Relaxed structures from a DFT study of these cases:
- Mg in place of one Al atom in the top plane of the Al/Ni-terminated NiAl(110) surface
- Mg in place of one Al atom 2.1 Å below the Al/Ni-terminated NiAl(110) surface
- Mg in place of one Al atom 4.2 Å below the Al/Ni-terminated NiAl(110) surface

They can include metastable forms, forms that only their symmetry keeps from distorting, and reference structures, such as a clean host or a free molecule. Many lattices were held, and may come from another functional. Learned potentials proposed many of the starting structures, and made any amorphous part.

A slab (35 Al, 1 Mg and 36 Ni atoms), relaxed in rev-vdW-DF2 with the first 24 atoms held:
72
Lattice="8.6358 0 0 -2.8786 8.1419 0 0 0 23.7" pbc="T T F"
Ni 0 0 5.5
Al 6.237 0.678 5.5
Ni 3.838 1.357 5.5
Al 1.439 2.035 5.5
Ni -0.96 2.714 5.5
Al 5.277 3.392 5.5
Ni 2.879 4.071 5.5
Al 0.48 4.75 5.5
Ni -1.919 5.428 5.5
Al 4.318 6.106 5.5
Ni 1.919 6.785 5.5
Al -0.48 7.463 5.5
Al 4.318 0 7.535
Ni 1.919 0.678 7.535
Al -0.48 1.357 7.535
Ni 5.757 2.035 7.535
Al 3.358 2.714 7.535
Ni 0.959 3.392 7.535
Al -1.439 4.071 7.535
Ni 4.798 4.75 7.535
Al 2.399 5.428 7.535
Ni 0 6.106 7.535
Al -2.399 6.785 7.535
Ni 3.838 7.463 7.535
Ni 0.005 -0.001 9.559
Al 6.238 0.673 9.568
Ni 3.838 1.357 9.565
Al 1.439 2.041 9.568
Ni 7.671 2.715 9.559
Al 5.274 3.396 9.569
Ni 2.878 4.077 9.568
Al 0.48 4.748 9.569
Ni -1.919 5.428 9.56
Al 4.318 6.108 9.569
Ni 1.92 6.779 9.568
Al -0.476 7.46 9.568
Ni 1.921 0.681 11.591
Al -0.479 1.357 11.587
Ni 5.756 2.033 11.591
Al 3.356 2.723 11.599
Ni 0.954 3.404 11.616
Al -1.44 4.072 11.595
Ni 4.794 4.763 11.614
Al 2.399 5.428 11.615
Ni 0.005 6.093 11.613
Al -2.398 6.784 11.595
Ni 3.844 7.452 11.616
Al 1.443 8.133 11.599
Ni 8.631 0.002 13.605
Al 6.232 0.689 13.613
Ni 3.839 1.357 13.602
Al 1.445 2.025 13.613
Ni -0.953 2.712 13.605
Al 5.284 3.386 13.612
Ni 2.879 4.071 13.639
Ni -1.918 5.428 13.606
Ni 1.92 6.786 13.639
Al -0.485 7.47 13.611
Al 0.492 4.757 13.686
Al 4.307 6.1 13.686
Ni 1.908 0.666 15.552
Ni 5.771 2.048 15.552
Ni 0.956 3.293 15.55
Ni 4.885 4.673 15.555
Ni -0.085 6.183 15.555
Ni 3.844 7.564 15.551
Al 4.309 0.024 15.748
Al 3.369 2.69 15.748
Al -0.478 1.357 15.771
Al -1.39 4.075 15.765
Al 6.19 6.781 15.765
Mg 2.4 5.428 16.074

A slab (35 Al, 1 Mg and 36 Ni atoms), relaxed in rev-vdW-DF2 with the first 24 atoms held:
72
Lattice="8.6358 0 0 -2.8786 8.1419 0 0 0 23.7" pbc="T T F"
Ni 0 0 5.5
Al 6.237 0.678 5.5
Ni 3.838 1.357 5.5
Al 1.439 2.035 5.5
Ni -0.96 2.714 5.5
Al 5.277 3.392 5.5
Ni 2.879 4.071 5.5
Al 0.48 4.75 5.5
Ni -1.919 5.428 5.5
Al 4.318 6.106 5.5
Ni 1.919 6.785 5.5
Al -0.48 7.463 5.5
Al 4.318 0 7.535
Ni 1.919 0.678 7.535
Al -0.48 1.357 7.535
Ni 5.757 2.035 7.535
Al 3.358 2.714 7.535
Ni 0.959 3.392 7.535
Al -1.439 4.071 7.535
Ni 4.798 4.75 7.535
Al 2.399 5.428 7.535
Ni 0 6.106 7.535
Al -2.399 6.785 7.535
Ni 3.838 7.463 7.535
Ni 0.007 0.003 9.563
Al 6.24 0.67 9.56
Ni 3.839 1.356 9.566
Al 1.443 2.039 9.571
Ni -0.958 2.712 9.567
Al 5.277 3.392 9.57
Ni 2.878 4.073 9.567
Al 0.476 4.747 9.571
Ni 6.715 5.429 9.566
Al 4.315 6.115 9.56
Ni 1.912 6.782 9.563
Al -0.48 7.463 9.568
Ni 1.919 0.678 11.605
Al -0.477 1.354 11.602
Ni 5.771 1.994 11.564
Al 3.368 2.717 11.614
Ni 0.959 3.392 11.608
Al 7.187 4.067 11.614
Ni 4.784 4.79 11.565
Al 2.395 5.43 11.602
Ni -0.001 6.107 11.605
Al -2.4 6.789 11.602
Ni 3.838 7.463 11.614
Al 1.439 8.137 11.602
Ni 0 0.002 13.626
Ni 3.813 1.301 13.628
Al 1.456 2.033 13.649
Ni -0.899 2.685 13.629
Ni 2.817 4.099 13.629
Al 0.461 4.752 13.649
Ni -1.896 5.484 13.628
Ni 1.917 6.782 13.627
Al -0.481 7.463 13.649
Al 6.235 0.684 13.659
Mg 5.276 3.392 13.662
Al 4.318 6.1 13.659
Ni 1.923 0.68 15.584
Ni 0.958 3.392 15.58
Ni -0.007 6.105 15.584
Ni 3.836 7.463 15.589
Ni 5.777 1.98 15.655
Ni 4.775 4.804 15.655
Al -0.469 1.352 15.78
Al 3.367 2.718 15.759
Al 7.184 4.067 15.759
Al 2.384 5.433 15.78
Al -2.399 6.796 15.779
Al 1.435 8.131 15.78

A slab (35 Al, 1 Mg and 36 Ni atoms), relaxed in rev-vdW-DF2 with the first 24 atoms held:
72
Lattice="8.6358 0 0 -2.8786 8.1419 0 0 0 23.7" pbc="T T F"
Ni 0 0 5.5
Al 6.237 0.678 5.5
Ni 3.838 1.357 5.5
Al 1.439 2.035 5.5
Ni -0.96 2.714 5.5
Al 5.277 3.392 5.5
Ni 2.879 4.071 5.5
Al 0.48 4.75 5.5
Ni -1.919 5.428 5.5
Al 4.318 6.106 5.5
Ni 1.919 6.785 5.5
Al -0.48 7.463 5.5
Al 4.318 0 7.535
Ni 1.919 0.678 7.535
Al -0.48 1.357 7.535
Ni 5.757 2.035 7.535
Al 3.358 2.714 7.535
Ni 0.959 3.392 7.535
Al -1.439 4.071 7.535
Ni 4.798 4.75 7.535
Al 2.399 5.428 7.535
Ni 0 6.106 7.535
Al -2.399 6.785 7.535
Ni 3.838 7.463 7.535
Ni 3.85 1.32 9.522
Ni 2.866 4.108 9.522
Ni 0.002 -0.001 9.563
Al 6.24 0.677 9.573
Al 1.447 2.039 9.58
Ni -0.959 2.714 9.568
Al 5.27 3.389 9.58
Al 0.477 4.75 9.572
Ni 6.715 5.429 9.563
Al 4.318 6.109 9.572
Ni 1.919 6.785 9.569
Al -0.48 7.461 9.572
Al 4.317 0.004 11.612
Ni 1.89 0.623 11.621
Al -0.463 1.353 11.609
Ni 5.82 2.01 11.62
Mg 3.358 2.714 11.62
Ni 0.897 3.417 11.619
Al 7.18 4.075 11.609
Ni 4.826 4.805 11.621
Al 2.4 5.424 11.612
Ni -0.001 6.105 11.617
Al -2.399 6.785 11.61
Ni 3.839 7.464 11.617
Ni 0.005 0 13.64
Ni -0.96 2.714 13.633
Ni 6.712 5.427 13.641
Ni 1.919 6.785 13.637
Al 6.244 0.675 13.66
Ni 3.857 1.307 13.698
Al 1.451 2.04 13.655
Al 5.266 3.388 13.655
Ni 2.86 4.121 13.698
Al 0.473 4.753 13.66
Al 4.317 6.113 13.661
Al -0.479 7.457 13.661
Ni 1.92 0.676 15.591
Ni 5.761 2.032 15.589
Ni 0.956 3.396 15.589
Ni 4.797 4.752 15.591
Ni -0.007 6.102 15.592
Ni 3.845 7.467 15.592
Al -0.475 1.361 15.777
Al 3.358 2.714 15.774
Al 7.191 4.067 15.778
Al 2.394 5.442 15.799
Al -2.399 6.785 15.785
Al 1.444 8.129 15.8
